Relaxed structures: Ti4VIr3

Films of Ti4VIr3 with (100) faces were cut to different thicknesses. Each has the bulk's composition, and bare surfaces. Indices refer to the conventional cell of the ordered crystal (I4/mmm). On the cubic axes of the simpler crystal in which V and Ir aren't told apart, (100) is of the type {110}. The in-plane lattice was held at the bulk's, and all atoms relaxed.

Ti4VIr3 (I4/mmm), relaxed in PBEsol:
{"group": "I4/mmm", "cell": {"a": 4.329, "c": 12.27}, "sites": [["Ir", "2b", 0, 0, 0.5], ["Ir", "4e", 0, 0, 0.2507], ["Ti", "8g", 0, 0.5, 0.1216], ["V", "2a", 0, 0, 0]]}

The (100) surface of Ti4VIr3 (I4/mmm), 4.3 Å film, spin-polarized, relaxed in r2SCAN:
16
Lattice="12.3655 0 0 0 4.3552 0 0 0 15.1647" pbc="T T F"
V 6.183 2.178 6.333
Ti 4.529 0 6.36
Ti 7.836 0 6.36
Ti 1.506 0 6.534
Ti 10.859 0 6.534
Ir 3.159 2.178 6.643
Ir 9.207 2.178 6.643
Ir 0 2.178 6.903
Ir 6.183 0 8.262
Ir 3.024 0 8.522
Ir 9.341 0 8.522
Ti 4.676 2.178 8.63
Ti 7.689 2.178 8.63
V 0 0 8.832
Ti 1.654 2.178 8.805
Ti 10.712 2.178 8.805

The (100) surface of Ti4VIr3 (I4/mmm), 4.3 Å film, spin-polarized, relaxed in PBEsol:
16
Lattice="12.2705 0 0 0 4.3294 0 0 0 15.1647" pbc="T T F"
Ti 4.511 0 6.388
Ti 7.76 0 6.388
V 6.135 2.165 6.415
Ti 1.493 0 6.526
Ti 10.777 0 6.526
Ir 3.132 2.165 6.651
Ir 9.138 2.165 6.651
Ir 0 2.165 6.863
Ir 6.135 0 8.302
Ir 3.003 0 8.514
Ir 9.267 0 8.514
Ti 4.642 2.165 8.639
Ti 7.628 2.165 8.639
V 0 0 8.75
Ti 1.624 2.165 8.777
Ti 10.646 2.165 8.777

The (100) surface of Ti4VIr3 (I4/mmm), 6.5 Å film, spin-polarized, relaxed in r2SCAN:
24
Lattice="12.3655 0 0 0 4.3552 0 0 0 17.3295" pbc="T T F"
Ti 1.571 0 6.346
Ti 10.795 0 6.346
Ti 4.565 0 6.369
Ti 7.8 0 6.369
V 6.183 2.178 6.447
Ir 3.16 2.178 6.632
Ir 9.205 2.178 6.632
Ir 0 2.178 6.692
V 0 0 8.665
Ir 3.017 0 8.665
Ir 6.183 0 8.665
Ir 9.348 0 8.665
Ti 1.577 2.178 8.665
Ti 4.649 2.178 8.665
Ti 7.717 2.178 8.665
Ti 10.788 2.178 8.665
Ir 0 2.178 10.637
Ir 3.16 2.178 10.697
Ir 9.205 2.178 10.697
V 6.183 2.178 10.883
Ti 1.571 0 10.983
Ti 4.565 0 10.961
Ti 7.8 0 10.961
Ti 10.795 0 10.983

The (100) surface of Ti4VIr3 (I4/mmm), 6.5 Å film, spin-polarized, relaxed in PBEsol:
24
Lattice="12.2705 0 0 0 4.3294 0 0 0 17.3295" pbc="T T F"
Ti 1.501 0 6.447
Ti 10.769 0 6.447
Ti 4.52 0 6.451
Ti 7.751 0 6.451
V 6.135 2.165 6.481
Ir 3.122 2.165 6.646
Ir 9.148 2.165 6.646
Ir 0 2.165 6.651
V 0 0 8.665
Ir 3.041 0 8.665
Ir 6.135 0 8.665
Ir 9.229 0 8.665
Ti 1.519 2.165 8.665
Ti 4.612 2.165 8.665
Ti 7.659 2.165 8.665
Ti 10.751 2.165 8.665
Ir 0 2.165 10.679
Ir 3.122 2.165 10.683
Ir 9.148 2.165 10.683
V 6.135 2.165 10.849
Ti 1.501 0 10.883
Ti 4.52 0 10.878
Ti 7.751 0 10.878
Ti 10.769 0 10.883

The (100) surface of Ti4VIr3 (I4/mmm), 8.7 Å film, spin-polarized, relaxed in r2SCAN:
32
Lattice="12.3655 0 0 0 4.3552 0 0 0 19.4942" pbc="T T F"
Ti 1.52 0 6.373
Ti 4.52 0 6.353
Ti 7.845 0 6.353
Ti 10.846 0 6.373
V 6.183 2.178 6.428
Ir 3.115 2.178 6.634
Ir 9.251 2.178 6.634
Ir 0 2.178 6.694
Ir 6.183 0 8.557
Ti 4.645 2.178 8.61
Ti 7.721 2.178 8.61
V 0 0 8.691
Ir 3.042 0 8.656
Ir 9.323 0 8.656
Ti 1.541 2.178 8.673
Ti 10.824 2.178 8.673
Ti 4.642 0 10.822
Ti 7.724 0 10.822
Ir 3.14 2.178 10.838
V 6.183 2.178 10.803
Ir 9.225 2.178 10.838
Ti 1.538 0 10.885
Ti 10.828 0 10.885
Ir 0 2.178 10.937
Ir 6.183 0 12.8
Ir 3.068 0 12.86
Ir 9.297 0 12.86
V 0 0 13.066
Ti 1.662 2.178 13.141
Ti 4.663 2.178 13.121
Ti 7.702 2.178 13.121
Ti 10.703 2.178 13.141

The (100) surface of Ti4VIr3 (I4/mmm), 8.7 Å film, spin-polarized, relaxed in PBEsol:
32
Lattice="12.2705 0 0 0 4.3294 0 0 0 19.4942" pbc="T T F"
Ti 1.498 0 6.437
Ti 4.499 0 6.426
Ti 7.771 0 6.426
Ti 10.773 0 6.437
V 6.135 2.165 6.455
Ir 0 2.165 6.664
Ir 3.098 2.165 6.661
Ir 9.173 2.165 6.661
Ir 6.135 0 8.562
V 0 0 8.692
Ir 3.044 0 8.663
Ir 9.227 0 8.663
Ti 1.498 2.165 8.674
Ti 4.618 2.165 8.656
Ti 7.652 2.165 8.656
Ti 10.772 2.165 8.674
Ti 1.517 0 10.838
Ti 4.637 0 10.82
Ti 7.633 0 10.82
Ti 10.753 0 10.838
Ir 3.091 2.165 10.831
V 6.135 2.165 10.802
Ir 9.179 2.165 10.831
Ir 0 2.165 10.932
Ir 3.038 0 12.833
Ir 6.135 0 12.831
Ir 9.233 0 12.833
V 0 0 13.039
Ti 1.636 2.165 13.069
Ti 4.638 2.165 13.057
Ti 7.633 2.165 13.057
Ti 10.634 2.165 13.069

The (100) surface of Ti4VIr3 (I4/mmm), 10.8 Å film, spin-polarized, relaxed in r2SCAN:
40
Lattice="12.3655 0 0 0 4.3552 0 0 0 21.6589" pbc="T T F"
Ti 1.527 0 6.348
Ti 10.838 0 6.348
Ti 4.533 0 6.369
Ti 7.833 0 6.369
V 6.183 2.178 6.422
Ir 0 2.178 6.647
Ir 3.13 2.178 6.628
Ir 9.236 2.178 6.628
V 0 0 8.65
Ir 6.183 0 8.569
Ti 1.539 2.178 8.625
Ti 4.654 2.178 8.635
Ti 7.711 2.178 8.635
Ti 10.827 2.178 8.625
Ir 3.062 0 8.661
Ir 9.304 0 8.661
Ti 1.531 0 10.829
Ti 4.685 0 10.829
Ti 7.681 0 10.829
Ti 10.835 0 10.829
Ir 0 2.178 10.829
Ir 3.12 2.178 10.829
V 6.183 2.178 10.829
Ir 9.246 2.178 10.829
V 0 0 13.009
Ir 3.062 0 12.998
Ir 9.304 0 12.998
Ti 1.539 2.178 13.034
Ti 4.654 2.178 13.024
Ti 7.711 2.178 13.024
Ti 10.827 2.178 13.034
Ir 6.183 0 13.09
Ir 0 2.178 15.012
Ir 3.13 2.178 15.03
Ir 9.236 2.178 15.03
V 6.183 2.178 15.237
Ti 1.527 0 15.311
Ti 4.533 0 15.29
Ti 7.833 0 15.29
Ti 10.838 0 15.311

The (100) surface of Ti4VIr3 (I4/mmm), 10.8 Å film, spin-polarized, relaxed in PBEsol:
40
Lattice="12.2705 0 0 0 4.3294 0 0 0 21.6589" pbc="T T F"
Ti 1.508 0 6.43
Ti 4.504 0 6.437
Ti 7.766 0 6.437
Ti 10.762 0 6.43
V 6.135 2.165 6.466
Ir 0 2.165 6.643
Ir 3.107 2.165 6.663
Ir 9.163 2.165 6.663
Ir 6.135 0 8.593
Ti 1.507 2.165 8.649
Ti 10.764 2.165 8.649
V 0 0 8.653
Ir 3.058 0 8.683
Ir 9.212 0 8.683
Ti 4.622 2.165 8.668
Ti 7.648 2.165 8.668
Ti 1.495 0 10.829
Ti 4.647 0 10.829
Ti 7.623 0 10.829
Ti 10.776 0 10.829
Ir 0 2.165 10.829
Ir 3.084 2.165 10.829
V 6.135 2.165 10.829
Ir 9.186 2.165 10.829
V 0 0 13.006
Ir 3.058 0 12.976
Ir 9.212 0 12.976
Ti 1.507 2.165 13.01
Ti 4.622 2.165 12.991
Ti 7.648 2.165 12.991
Ti 10.764 2.165 13.01
Ir 6.135 0 13.066
Ir 0 2.165 15.016
Ir 3.107 2.165 14.995
Ir 9.163 2.165 14.995
Ti 1.508 0 15.229
Ti 4.504 0 15.222
Ti 7.766 0 15.222
Ti 10.762 0 15.229
V 6.135 2.165 15.193
